Relaxed structures from a DFT study of Al on N's site in free-standing monolayer h-BN

They can include metastable forms and reference structures, such as a clean host or a free molecule. Learned potentials proposed many of the starting structures, and made any amorphous part.

A slab (AlB81N80, charge -1, net moment 1 μB), relaxed in r2SCAN+rVV10:
162
Lattice="22.4948 0 0 -11.2474 19.4811 0 0 0 16" pbc="T T F"
B 9.995 -0.001 6.741
B 12.5 -0.001 6.739
N 9.997 1.442 6.734
N 12.498 1.442 6.734
B 11.248 2.162 6.728
N 8.747 3.606 6.748
N 11.248 3.606 6.722
N 13.749 3.606 6.748
B 9.996 4.327 6.728
B 12.5 4.327 6.729
N 9.997 5.771 6.723
N 12.498 5.771 6.724
B 8.745 6.492 6.735
B 11.248 6.492 6.72
B 13.75 6.492 6.737
N 8.747 7.937 6.727
N 11.248 7.937 6.72
N 13.748 7.937 6.73
B 7.495 8.658 6.736
B 9.997 8.659 6.724
B 12.498 8.659 6.726
B 15 8.658 6.74
N 4.998 10.101 6.747
N 7.497 10.102 6.733
N 9.998 10.102 6.732
N 12.498 10.102 6.733
N 14.998 10.102 6.737
B -6.246 10.824 6.745
B 6.247 10.824 6.74
B 8.747 10.826 6.74
B 11.248 10.827 6.744
B 13.748 10.826 6.742
N -3.748 12.266 6.748
N -1.249 12.265 6.75
N 1.25 12.265 6.748
N 3.749 12.266 6.744
N 6.248 12.267 6.747
B -2.499 12.988 6.748
B 0 12.987 6.746
B 2.5 12.988 6.745
N -2.5 14.431 6.748
N 0 14.431 6.74
N 2.5 14.431 6.745
B -1.25 15.153 6.743
B 1.251 15.153 6.742
N -1.25 16.595 6.742
N 1.251 16.595 6.74
B 0 17.317 6.738
N 0 18.759 6.733
B 7.489 0 6.805
B 15.006 0 6.802
N 7.496 1.442 6.798
N 14.999 1.442 6.796
B 8.743 2.162 6.757
B 13.752 2.162 6.756
N 6.247 3.607 6.848
N 16.248 3.607 6.848
B 7.492 4.326 6.782
B 15.003 4.326 6.783
N 7.497 5.771 6.762
N 14.999 5.771 6.765
B 6.243 6.49 6.785
B 16.253 6.49 6.789
N -3.747 7.936 6.808
N 3.747 7.936 6.805
N 6.247 7.936 6.755
N 16.249 7.936 6.759
B -4.994 8.656 6.77
B -2.494 8.651 6.815
B 0 8.651 6.843
B 2.495 8.651 6.812
B 4.995 8.656 6.766
N -4.997 10.101 6.751
N -2.497 10.099 6.773
N 0 10.098 6.787
N 2.498 10.099 6.77
B -3.746 10.821 6.756
B -1.248 10.82 6.77
B 1.249 10.819 6.768
B 3.747 10.821 6.752
N -6.248 12.267 6.752
N 8.748 12.268 6.76
N 11.248 12.268 6.774
N 13.748 12.268 6.764
B -7.498 12.992 6.773
B -4.999 12.99 6.756
B 5 12.99 6.751
B 7.499 12.992 6.769
B 9.998 12.994 6.794
B 12.497 12.994 6.795
N -7.498 14.433 6.811
N -5 14.433 6.773
N 5.001 14.434 6.767
N 7.499 14.433 6.807
B -6.252 15.16 6.815
B -3.751 15.155 6.768
B 3.752 15.155 6.763
B 6.253 15.16 6.81
N -3.752 16.597 6.783
N 3.752 16.597 6.778
B -5.005 17.321 6.84
B -2.503 17.317 6.762
B 2.504 17.317 6.758
B 5.006 17.321 6.834
N -2.503 18.76 6.761
N 2.503 18.76 6.758
B 6.241 2.162 6.867
B 16.255 2.162 6.865
B 4.991 4.324 6.924
B 17.505 4.324 6.925
N 4.998 5.772 6.85
N 17.498 5.772 6.853
B -3.743 6.489 6.874
B 3.743 6.489 6.871
N -1.247 7.93 6.869
N 1.247 7.93 6.868
N 9.998 14.432 6.857
N 12.498 14.432 6.859
B -8.749 15.16 6.877
B 8.75 15.16 6.874
B 11.248 15.161 6.931
N -6.253 16.601 6.868
N 6.254 16.601 6.863
N -5.006 18.761 6.863
N 5.007 18.761 6.858
B 4.985 0.002 6.981
B 17.511 0.002 6.977
N 5.001 1.443 6.971
N 17.494 1.443 6.968
N -2.5 5.774 6.975
N 2.501 5.774 6.974
B -1.244 6.481 6.985
B 1.244 6.481 6.984
N -8.746 16.593 6.977
N 8.747 16.593 6.974
B -7.507 17.328 6.984
B 7.508 17.328 6.98
N 3.758 3.613 7.089
N 18.738 3.613 7.088
N 0 5.759 7.101
N 11.248 16.585 7.091
N -7.509 18.766 7.1
N 7.51 18.766 7.096
B 3.751 2.161 7.157
B 18.744 2.161 7.155
B -2.497 4.333 7.158
B 2.497 4.333 7.159
B -9.993 17.317 7.16
B 9.994 17.317 7.158
B 2.49 0.006 7.39
B 20.005 0.006 7.387
B 0 4.319 7.39
N 2.545 1.458 7.476
N 19.95 1.458 7.474
N -1.284 3.64 7.476
N 1.285 3.64 7.477
N -9.987 18.714 7.477
N 9.987 18.713 7.475
B 1.437 2.273 8.023
B 21.058 2.272 8.022
B 11.247 19.265 8.023
Al 0 1.443 9.28

A slab (AlB81N80, charge -1, net moment 1 μB), relaxed in r2SCAN+rVV10:
162
Lattice="22.4948 0 0 -11.2474 19.4811 0 0 0 16" pbc="T T F"
Al -0.12 1.375 6.691
B 1.399 2.25 7.956
N 2.563 1.502 8.421
N 1.332 3.633 8.421
B 2.46 0.082 8.601
B 0.051 4.253 8.601
B 3.783 2.195 8.663
N -1.153 3.439 8.705
N 3.802 3.638 8.699
B 2.543 4.343 8.663
N 0.025 5.719 8.737
N -7.531 18.808 8.737
N -10.095 18.927 8.705
B 4.98 0.026 8.808
B 22.297 0.233 8.841
N 5.02 1.465 8.827
B 21.348 1.877 8.843
B -2.414 4.204 8.79
N -2.454 5.686 8.768
N 2.529 5.78 8.826
B -3.704 6.431 8.807
B -1.221 6.435 8.772
B 1.263 6.464 8.807
N -3.727 7.894 8.8
N -1.237 7.896 8.813
B -4.976 8.633 8.817
B -2.484 8.624 8.812
N -4.993 10.088 8.811
N -2.497 10.078 8.834
N 15.004 10.105 8.849
B -6.243 10.826 8.82
B -3.746 10.81 8.824
N -6.257 12.278 8.81
N -3.757 12.261 8.84
B -7.509 13.02 8.817
B -5.008 12.996 8.824
N -5.017 14.443 8.834
N -7.524 14.471 8.8
B -8.779 15.222 8.806
B -6.271 15.183 8.812
N -6.277 16.626 8.814
N -8.799 16.677 8.767
B -7.534 17.37 8.772
B -10.063 17.453 8.79
B 6.262 2.178 8.915
N 6.277 3.622 8.932
N 18.785 3.557 8.926
B 5.03 4.347 8.856
B 17.539 4.29 8.939
N 17.525 5.737 8.864
N 5.026 5.789 8.931
B 3.768 6.499 8.914
B 16.277 6.471 8.889
N 1.256 7.916 8.878
N 13.764 7.938 8.929
N 16.265 7.921 8.851
B 0.004 8.63 8.864
B 15.016 8.656 8.875
N -0.003 10.081 8.909
N 12.507 10.115 8.928
B -1.252 10.804 8.886
B 13.754 10.841 8.874
N -1.26 12.253 8.922
N 13.743 12.289 8.85
B -2.51 12.981 8.892
B 12.493 13.025 8.887
N -2.516 14.428 8.922
N 12.482 14.473 8.862
B -3.766 15.159 8.886
B 11.235 15.209 8.937
N -3.768 16.603 8.91
N 11.223 16.654 8.924
B -5.021 17.334 8.865
N -5.013 18.775 8.88
B 7.487 0.008 8.953
N 7.508 1.451 8.977
B 8.756 2.17 9.028
N 8.767 3.615 9.036
N 16.269 3.59 9.035
B 7.519 4.34 8.998
B 15.023 4.316 9.021
N 7.521 5.785 9.016
N 10.018 5.781 9.042
N 12.517 5.775 9.017
N 15.019 5.762 8.956
B 6.268 6.506 8.997
B 8.768 6.505 9.035
B 11.268 6.501 9.021
B 13.771 6.491 8.967
N 3.761 7.941 8.975
N 6.265 7.949 9.033
N 8.766 7.95 9.04
N 11.265 7.947 9
B 2.501 8.645 8.951
B 5.007 8.662 9.025
B 7.512 8.67 9.049
B 10.014 8.672 9.019
B 12.515 8.668 8.952
N 2.496 10.091 9
N 10.01 10.117 9.015
B 1.243 10.807 8.976
B 11.257 10.845 8.966
N 1.237 12.252 9.022
N 11.25 12.29 8.954
B -0.013 12.975 8.992
B 10 13.017 9.018
N -0.018 14.42 9.032
N 9.994 14.459 9.032
B -1.267 15.147 8.992
N -1.267 16.591 9.023
B -2.517 17.319 8.978
N -2.51 18.762 9.002
B 9.988 0 9.059
N 10.002 1.444 9.067
N 12.497 1.44 9.128
N 19.982 1.383 9.126
B 16.256 2.147 9.134
B 18.768 2.12 9.084
B 11.253 2.165 9.09
B 13.753 2.159 9.126
N 11.263 3.61 9.072
N 13.763 3.603 9.073
B 10.015 4.335 9.052
B 12.516 4.329 9.055
N 5.002 10.104 9.063
N 7.508 10.113 9.069
B 3.744 10.815 9.056
B 6.252 10.827 9.087
B 8.757 10.839 9.052
N 3.739 12.257 9.102
N 6.246 12.267 9.124
N 8.752 12.282 9.069
B 2.486 12.975 9.088
B 4.989 12.98 9.143
B 7.496 12.995 9.122
N 2.48 14.417 9.136
B 1.231 15.141 9.104
B 8.738 15.169 9.131
N 1.229 16.585 9.137
B -0.018 17.311 9.09
B 9.97 17.358 9.083
N -0.013 18.755 9.105
N 9.94 18.778 9.126
B 1.238 19.476 9.146
N 14.993 1.433 9.172
N 17.491 1.422 9.191
N 4.98 14.418 9.196
N 7.488 14.432 9.169
B 3.73 15.139 9.193
B 6.231 15.142 9.218
N 3.724 16.58 9.234
N 8.727 16.601 9.189
B 2.479 17.306 9.194
N 2.48 18.75 9.198
B 8.687 19.446 9.22
B 3.732 19.471 9.221
N 6.219 16.576 9.276
B 4.975 17.302 9.271
B 7.469 17.301 9.269
N 4.967 18.743 9.277
N 7.445 18.728 9.309
B 6.221 19.464 9.27

A slab (AlB81N80, charge -1, net moment 1 μB), relaxed in HSE06:
162
Lattice="22.4557 0 0 -11.2278 19.4472 0 0 0 16" pbc="T T F"
B 9.98 -0.002 6.707
N 9.982 1.439 6.702
N 12.474 1.439 6.699
B 8.733 2.16 6.736
B 11.228 2.16 6.701
B 13.723 2.16 6.731
N 8.734 3.602 6.749
N 11.228 3.603 6.714
N 13.722 3.602 6.743
B 9.979 4.323 6.739
B 12.476 4.323 6.736
N -1.247 16.562 6.737
N 1.247 16.562 6.738
B -2.496 17.284 6.749
B 0 17.283 6.722
B 2.496 17.284 6.749
N -2.494 18.724 6.731
N 0 18.724 6.699
N 2.494 18.724 6.728
B 1.248 19.445 6.705
B 7.484 -0.001 6.775
B 14.972 -0.001 6.771
N 7.491 1.439 6.77
N 14.965 1.439 6.764
B 16.215 2.159 6.844
B 7.483 4.321 6.807
B 14.973 4.321 6.8
N 7.486 5.764 6.819
N 9.981 5.765 6.763
N 12.475 5.765 6.76
N 14.97 5.764 6.811
B 8.731 6.484 6.797
B 11.228 6.486 6.772
B 13.725 6.484 6.792
N 8.733 7.927 6.817
N 11.228 7.928 6.801
N 13.723 7.927 6.812
B 7.483 8.645 6.843
B 9.98 8.649 6.821
B 12.476 8.649 6.819
B 14.973 8.645 6.836
N 9.981 10.091 6.849
N 12.475 10.091 6.847
N 14.971 10.088 6.848
N -3.742 12.241 6.837
N -1.247 12.238 6.832
N 1.247 12.238 6.834
N 3.742 12.241 6.843
B -4.989 12.965 6.843
B -2.494 12.96 6.82
B 0 12.958 6.815
B 2.494 12.96 6.824
B 4.989 12.965 6.849
N -4.99 14.406 6.835
N -2.494 14.401 6.791
N 0 14.4 6.778
N 2.495 14.401 6.794
N 4.99 14.406 6.84
B -3.743 15.124 6.803
B -1.247 15.121 6.768
B 1.248 15.121 6.769
B 3.743 15.124 6.807
N -3.742 16.564 6.787
N 3.742 16.564 6.788
B -4.991 17.288 6.837
B 4.991 17.288 6.837
N -4.987 18.726 6.836
N 4.987 18.726 6.833
B 4.991 0.002 6.942
B 17.465 0.002 6.938
N 5.007 1.44 6.939
N 17.449 1.439 6.932
B 6.241 2.16 6.852
N 6.242 3.602 6.865
N 16.214 3.601 6.856
N 4.992 5.761 6.931
N 17.465 5.761 6.922
B 6.233 6.48 6.868
B 16.223 6.48 6.859
N -3.74 7.915 6.917
N 3.74 7.915 6.924
N 6.237 7.923 6.86
N 16.219 7.923 6.852
B -4.985 8.637 6.876
B -2.489 8.628 6.927
B 2.489 8.628 6.933
B 4.985 8.638 6.884
N -4.989 10.082 6.86
N -2.493 10.075 6.883
N 0 10.073 6.898
N 2.493 10.075 6.888
N 4.989 10.082 6.868
N 7.485 10.088 6.854
B -6.236 10.806 6.854
B -3.739 10.798 6.86
B -1.246 10.794 6.872
B 1.246 10.794 6.875
B 3.739 10.798 6.867
B 6.236 10.806 6.862
B 8.732 10.812 6.864
B 11.228 10.814 6.866
B 13.724 10.812 6.86
N -6.238 12.247 6.857
N 6.238 12.247 6.864
N 8.734 12.253 6.891
N 11.228 12.255 6.904
N 13.722 12.253 6.887
B -7.486 12.974 6.883
B 7.486 12.974 6.888
B 9.981 12.981 6.922
B 12.475 12.981 6.92
N -7.487 14.414 6.906
N 7.487 14.414 6.91
B -6.239 15.132 6.876
B 6.239 15.132 6.88
N -6.237 16.57 6.891
N 6.237 16.57 6.892
B 4.987 4.316 6.967
B 17.469 4.316 6.959
B -3.734 6.469 6.964
B 3.735 6.469 6.972
N -1.245 7.906 6.981
N 1.245 7.907 6.984
B 0 8.626 6.958
N 9.982 14.419 6.974
N 12.474 14.419 6.972
B -8.735 15.145 6.968
B 8.735 15.145 6.971
B 11.228 15.151 7.022
N -8.734 16.581 7.03
N 8.734 16.581 7.032
B -7.486 17.299 6.99
B 7.486 17.298 6.99
N -7.479 18.732 7.05
N 7.479 18.732 7.048
B 3.763 2.156 7.131
B 18.693 2.156 7.125
N 3.758 3.602 7.114
N 18.698 3.602 7.106
N -2.494 5.749 7.058
N 2.495 5.749 7.064
B -1.241 6.456 7.072
B 1.241 6.456 7.075
N 11.228 16.585 7.122
B 2.488 4.301 7.198
B 19.968 4.301 7.192
N 0 5.731 7.165
B -9.98 17.32 7.154
B 9.98 17.32 7.154
B 2.511 0.016 7.276
B 19.945 0.016 7.274
N -9.975 18.747 7.328
N 9.975 18.747 7.328
N 2.563 1.443 7.387
N 19.893 1.443 7.383
N -1.272 3.587 7.447
B 0 4.278 7.382
N 1.271 3.587 7.45
B 0 0.004 7.647
B 1.409 2.175 7.91
B 21.046 2.175 7.907
Al -0.002 1.507 9.301

A slab (AlB81N80, charge -1, net moment 1 μB), relaxed in HSE06:
162
Lattice="22.4557 0 0 -11.2278 19.4472 0 0 0 16" pbc="T T F"
B 9.977 -0.001 6.726
B 12.479 -0.001 6.718
N 9.979 1.439 6.726
N 12.477 1.439 6.717
B 11.228 2.159 6.713
B 13.728 2.158 6.747
N 11.228 3.6 6.704
N 13.725 3.6 6.734
B 9.978 4.319 6.716
B 12.478 4.319 6.706
N 9.98 5.761 6.701
N 12.477 5.761 6.692
N 14.973 5.761 6.745
B 8.729 6.48 6.72
B 11.228 6.481 6.687
B 13.727 6.48 6.704
N 8.732 7.923 6.701
N 11.228 7.923 6.678
N 13.725 7.923 6.688
N 16.221 7.922 6.731
B -4.985 8.64 6.745
B 7.482 8.642 6.716
B 9.979 8.644 6.688
B 12.477 8.644 6.681
B 14.974 8.642 6.7
N -4.988 10.083 6.713
N -2.493 10.08 6.743
N 4.989 10.083 6.725
N 7.484 10.084 6.704
N 9.98 10.085 6.694
N 12.476 10.085 6.689
N 14.972 10.085 6.693
B -6.235 10.805 6.704
B -3.74 10.802 6.717
B -1.246 10.8 6.735
B 1.247 10.8 6.738
B 3.74 10.802 6.725
B 6.236 10.805 6.713
B 8.732 10.807 6.708
B 11.228 10.808 6.707
B 13.724 10.808 6.702
N -6.237 12.246 6.715
N -3.742 12.245 6.702
N -1.247 12.243 6.699
N 1.248 12.243 6.7
N 3.743 12.245 6.705
N 6.238 12.246 6.718
N 8.733 12.247 6.737
N 11.228 12.247 6.749
N 13.724 12.247 6.735
B -7.485 12.971 6.749
B -4.99 12.968 6.719
B -2.495 12.965 6.699
B 0 12.964 6.692
B 2.495 12.965 6.698
B 4.991 12.968 6.719
B 7.486 12.97 6.749
N -4.992 14.409 6.747
N -2.496 14.406 6.701
N 0 14.405 6.682
N 2.496 14.406 6.696
N 4.992 14.409 6.74
B -3.745 15.129 6.738
B -1.248 15.126 6.694
B 1.249 15.126 6.69
B 3.746 15.129 6.729
N -1.249 16.567 6.702
N 1.249 16.567 6.696
B -2.499 17.288 6.741
B 0 17.287 6.7
B 2.499 17.287 6.729
N 0 18.727 6.706
N 2.499 18.727 6.739
B 7.476 0 6.82
B 14.98 0 6.8
N 7.483 1.44 6.821
N 14.973 1.44 6.798
B 8.728 2.158 6.764
N 8.731 3.6 6.752
B 7.479 4.318 6.798
B 14.977 4.318 6.775
N 7.483 5.761 6.767
B 6.232 6.479 6.798
B 16.225 6.478 6.775
N -3.74 7.921 6.801
N 3.741 7.921 6.818
N 6.236 7.922 6.751
B -2.49 8.635 6.806
B 0 8.635 6.846
B 2.49 8.635 6.817
B 4.986 8.64 6.762
N 0 10.08 6.764
N 2.493 10.08 6.751
B 9.981 12.973 6.779
B 12.475 12.973 6.779
N -7.485 14.408 6.806
N 7.486 14.408 6.801
B -6.242 15.134 6.811
B 6.242 15.134 6.802
N -3.746 16.568 6.768
N 3.746 16.568 6.755
B 4.997 17.29 6.833
N -2.499 18.727 6.754
B 6.231 2.158 6.907
B 16.225 2.158 6.881
N 6.237 3.601 6.885
N 16.219 3.6 6.858
B 17.474 4.317 6.943
N 4.989 5.762 6.884
N 17.467 5.762 6.86
B -3.736 6.478 6.885
B 3.737 6.478 6.904
N -1.245 7.916 6.88
N 1.245 7.916 6.886
N 9.98 14.407 6.863
N 12.476 14.407 6.865
B -8.734 15.133 6.891
B 8.734 15.133 6.885
B 11.228 15.135 6.948
N -6.242 16.572 6.885
N 6.243 16.572 6.87
B -4.997 17.29 6.85
N -4.997 18.728 6.891
N 4.998 18.728 6.869
B 4.977 0.001 7.027
B 17.479 0.001 7.006
N 4.994 1.44 7.026
N 17.462 1.44 7.001
B 4.983 4.317 6.968
N -2.497 5.766 7.008
N 2.497 5.766 7.023
B -1.242 6.47 7.016
B 1.242 6.47 7.024
N -8.731 16.563 7.013
N 8.731 16.563 7.004
B -7.493 17.297 7.021
B 7.493 17.297 7.007
N 3.753 3.607 7.146
N 18.703 3.607 7.124
N 0 5.751 7.149
N 11.228 16.555 7.128
N 7.495 18.733 7.136
B 3.748 2.157 7.219
B 18.708 2.157 7.198
B -2.495 4.328 7.202
B 2.495 4.328 7.218
B -9.975 17.283 7.207
B 9.974 17.284 7.201
N -7.495 18.733 7.154
B 19.967 0.004 7.438
B -0.001 4.313 7.448
B 2.487 0.004 7.451
N 2.545 1.455 7.541
N 19.909 1.455 7.526
N -1.287 3.638 7.531
N 1.285 3.638 7.539
N -9.969 18.675 7.534
N 9.967 18.675 7.528
B 1.437 2.271 8.079
B 21.014 2.271 8.07
B 11.226 19.225 8.071
Al -0.006 1.438 9.322

A slab (AlB81N80, charge -2), relaxed in r2SCAN+rVV10:
162
Lattice="22.4948 0 0 -11.2474 19.4811 0 0 0 16" pbc="T T F"
B 0 12.986 6.647
N 0 14.43 6.634
B -1.251 15.153 6.646
B 1.251 15.153 6.644
B 9.994 -0.002 6.694
B 12.501 -0.002 6.693
N 9.996 1.441 6.708
N 12.499 1.441 6.707
B 8.74 2.161 6.75
B 11.248 2.161 6.708
B 13.755 2.161 6.749
N 11.248 3.606 6.715
B 9.994 4.325 6.729
B 12.501 4.325 6.73
N 9.997 5.771 6.726
N 12.499 5.771 6.727
B 8.742 6.49 6.742
B 11.248 6.491 6.722
B 13.753 6.49 6.745
N 8.746 7.936 6.727
N 11.248 7.937 6.719
N 13.749 7.936 6.731
B 7.493 8.657 6.732
B 9.996 8.659 6.724
B 12.499 8.659 6.725
B 15.002 8.657 6.736
N -4.996 10.101 6.717
N -2.497 10.099 6.716
N 0 10.098 6.717
N 2.498 10.099 6.712
N 4.997 10.101 6.711
N 7.497 10.102 6.719
N 9.997 10.103 6.731
N 12.498 10.103 6.733
N 14.998 10.102 6.724
B -6.246 10.824 6.718
B -3.746 10.82 6.702
B -1.248 10.818 6.696
B 1.249 10.818 6.693
B 3.746 10.82 6.697
B 6.246 10.824 6.713
B 8.747 10.828 6.735
B 11.248 10.83 6.749
B 13.749 10.828 6.738
N -6.248 12.268 6.719
N -3.748 12.266 6.679
N -1.249 12.265 6.657
N 1.25 12.265 6.654
N 3.749 12.266 6.673
N 6.248 12.268 6.712
B -4.999 12.992 6.703
B -2.499 12.987 6.662
B 2.5 12.987 6.658
B 5 12.992 6.697
N -5 14.434 6.717
N -2.5 14.431 6.657
N 2.5 14.431 6.653
N 5.001 14.434 6.711
B -3.752 15.156 6.696
B 3.753 15.156 6.691
N -3.751 16.596 6.717
N -1.25 16.595 6.653
N 1.251 16.595 6.651
N 3.752 16.596 6.712
B -2.504 17.318 6.692
B 0 17.317 6.656
B 2.505 17.318 6.689
N -2.503 18.759 6.71
N 0 18.759 6.67
N 2.503 18.759 6.707
B 7.487 -0.001 6.778
B 15.009 -0.001 6.775
N 7.495 1.441 6.793
N 15.001 1.441 6.791
N 8.746 3.605 6.752
N 13.75 3.605 6.753
B 7.487 4.323 6.802
B 15.008 4.323 6.803
N 7.496 5.77 6.779
N 15 5.77 6.782
B 6.238 6.487 6.803
B 16.257 6.487 6.806
N -3.745 7.934 6.799
N -1.247 7.931 6.836
N 1.247 7.931 6.835
N 3.746 7.934 6.794
N 6.246 7.935 6.755
N 16.25 7.936 6.76
B -2.493 8.649 6.782
B 0 8.648 6.797
B 2.493 8.648 6.779
B -4.991 8.653 6.757
B 4.992 8.653 6.752
N 8.748 12.269 6.759
N 11.248 12.269 6.787
N 13.748 12.269 6.763
B -7.499 12.996 6.76
B 7.499 12.996 6.755
B 9.998 13 6.809
B 12.497 13 6.811
N -7.498 14.434 6.802
N 7.499 14.435 6.797
B -6.253 15.163 6.785
B 6.254 15.163 6.779
N -6.252 16.6 6.838
N 6.252 16.6 6.832
B -5.008 17.322 6.797
B 5.008 17.322 6.792
N -5.005 18.76 6.835
N 5.006 18.76 6.83
B 6.233 2.159 6.883
B 16.262 2.159 6.882
N 6.246 3.606 6.878
N 16.249 3.606 6.879
N 4.996 5.771 6.878
N 17.499 5.771 6.881
B -3.736 6.483 6.887
B 3.737 6.483 6.884
N 9.997 14.433 6.885
N 12.498 14.433 6.887
B -8.751 15.168 6.891
B 8.751 15.168 6.888
B 4.98 0.002 6.968
B 17.515 0.002 6.964
N 4.998 1.442 6.981
N 17.498 1.442 6.979
B 4.982 4.319 6.962
B 17.513 4.319 6.964
N -2.497 5.772 6.983
N 2.498 5.771 6.981
B -1.242 6.477 6.969
B 1.242 6.477 6.967
B 11.248 15.171 6.969
N -8.747 16.597 6.987
N 8.748 16.597 6.983
B -7.509 17.332 6.971
B 7.51 17.332 6.966
N 3.755 3.611 7.123
N 18.74 3.611 7.123
N 0 5.762 7.073
N 11.248 16.588 7.128
N -7.507 18.765 7.074
N 7.507 18.765 7.07
B 3.731 2.154 7.169
B 18.764 2.154 7.168
B -2.481 4.319 7.17
B 2.482 4.319 7.169
B -9.997 17.337 7.173
B 9.998 17.337 7.172
B 2.481 0.011 7.345
B 20.015 0.011 7.343
B 0 4.307 7.344
N 2.526 1.451 7.438
N 19.969 1.451 7.436
N -1.27 3.627 7.437
N 1.27 3.627 7.437
N -9.991 18.733 7.439
N 9.991 18.733 7.438
B 1.362 2.229 7.992
B 21.133 2.229 7.992
B 11.247 19.352 7.993
Al 0 1.444 9.366

A slab (AlB81N80, charge -2, net moment 2 μB), relaxed in r2SCAN+rVV10:
162
Lattice="22.4948 0 0 -11.2474 19.4811 0 0 0 16" pbc="T T F"
B 9.995 -0.001 6.733
B 12.5 -0.001 6.733
N 9.997 1.442 6.729
N 12.499 1.442 6.729
B 11.248 2.162 6.72
N 8.746 3.606 6.744
N 11.248 3.606 6.71
N 13.749 3.606 6.744
B 9.996 4.327 6.717
B 12.5 4.327 6.717
N 9.997 5.771 6.705
N 12.498 5.771 6.705
B 8.745 6.492 6.719
B 11.248 6.492 6.698
B 13.751 6.492 6.72
N 6.247 7.936 6.745
N 8.747 7.936 6.705
N 11.248 7.937 6.692
N 13.748 7.936 6.705
N 16.249 7.936 6.745
B 7.495 8.657 6.718
B 9.997 8.659 6.698
B 12.499 8.659 6.698
B 15 8.657 6.718
N -4.997 10.101 6.73
N 4.997 10.101 6.73
N 7.497 10.102 6.712
N 9.998 10.103 6.705
N 12.498 10.103 6.705
N 14.998 10.102 6.712
B -6.246 10.824 6.721
B -3.746 10.821 6.735
B 3.747 10.821 6.735
B 6.247 10.824 6.722
B 8.747 10.826 6.718
B 11.248 10.827 6.719
B 13.748 10.826 6.718
N -6.248 12.267 6.73
N -3.749 12.266 6.723
N -1.249 12.265 6.723
N 1.25 12.265 6.723
N 3.749 12.266 6.723
N 6.248 12.267 6.73
N 8.748 12.268 6.745
N 13.747 12.268 6.745
B -4.999 12.99 6.734
B -2.499 12.987 6.722
B 0 12.986 6.718
B 2.5 12.987 6.722
B 5 12.99 6.735
N -2.5 14.431 6.722
N 0 14.43 6.711
N 2.501 14.431 6.723
B -1.25 15.152 6.718
B 1.251 15.152 6.718
N -1.251 16.595 6.722
N 1.251 16.595 6.722
B -2.503 17.317 6.749
B 0 17.317 6.72
B 2.503 17.317 6.75
N 0 18.759 6.721
B 7.49 -0.001 6.809
B 15.006 -0.001 6.81
N 7.496 1.442 6.805
N 14.999 1.442 6.805
B 8.744 2.162 6.756
B 13.752 2.162 6.757
B 7.492 4.326 6.784
B 15.003 4.326 6.784
N 7.496 5.771 6.757
N 14.999 5.771 6.757
B 6.243 6.49 6.785
B 16.253 6.49 6.785
N -3.747 7.935 6.807
N 3.747 7.935 6.807
B -4.994 8.655 6.758
B -2.494 8.651 6.812
B 0 8.651 6.844
B 2.495 8.651 6.812
B 4.995 8.655 6.758
N -2.497 10.098 6.758
N 0 10.098 6.775
N 2.498 10.098 6.758
B -1.248 10.819 6.751
B 1.249 10.819 6.751
N 11.248 12.268 6.757
B -7.498 12.992 6.758
B 7.499 12.992 6.758
B 9.998 12.994 6.784
B 12.497 12.994 6.784
N -7.498 14.433 6.806
N -5.001 14.434 6.757
N 5.001 14.434 6.757
N 7.499 14.433 6.806
B -6.252 15.16 6.81
B -3.751 15.155 6.75
B 3.752 15.155 6.75
B 6.253 15.16 6.811
N -3.752 16.597 6.773
N 3.753 16.597 6.773
B -5.005 17.32 6.842
B 5.006 17.32 6.842
N -2.503 18.76 6.756
N 2.503 18.76 6.756
B 6.241 2.162 6.882
B 16.254 2.162 6.883
N 6.248 3.607 6.861
N 16.248 3.607 6.862
B 4.991 4.325 6.942
B 17.504 4.325 6.943
N 4.998 5.771 6.862
N 17.498 5.771 6.862
B -3.743 6.489 6.884
B 3.743 6.489 6.884
N -1.247 7.93 6.876
N 1.247 7.93 6.876
N 9.998 14.432 6.861
N 12.498 14.432 6.861
B -8.749 15.159 6.883
B 8.75 15.159 6.883
B 11.248 15.161 6.941
N -6.253 16.601 6.874
N 6.254 16.601 6.874
N -5.006 18.761 6.874
N 5.007 18.761 6.874
B 4.986 0.002 7
B 17.51 0.002 7.001
N 5.002 1.443 6.995
N 17.494 1.443 6.995
N -2.5 5.774 6.997
N 2.501 5.774 6.997
B -1.244 6.481 7.003
B 1.245 6.481 7.003
N -8.746 16.593 6.995
N 8.747 16.593 6.995
B -7.506 17.327 7.001
B 7.507 17.327 7.001
N 3.759 3.613 7.115
N 18.737 3.613 7.116
N 0 5.76 7.126
N 11.248 16.584 7.113
N -7.509 18.766 7.124
N 7.509 18.766 7.124
B 3.753 2.161 7.186
B 18.743 2.161 7.186
B -2.498 4.334 7.186
B 2.498 4.334 7.186
B -9.993 17.315 7.184
B 9.993 17.315 7.184
B 2.492 0.004 7.419
B 20.003 0.004 7.419
B 0 4.32 7.421
N 2.547 1.457 7.507
N 19.949 1.457 7.507
N -1.285 3.641 7.507
N 1.286 3.641 7.507
N -9.986 18.712 7.505
N 9.987 18.712 7.505
B 11.248 19.264 8.049
B 1.439 2.273 8.053
B 21.057 2.273 8.053
Al 0 1.442 9.308
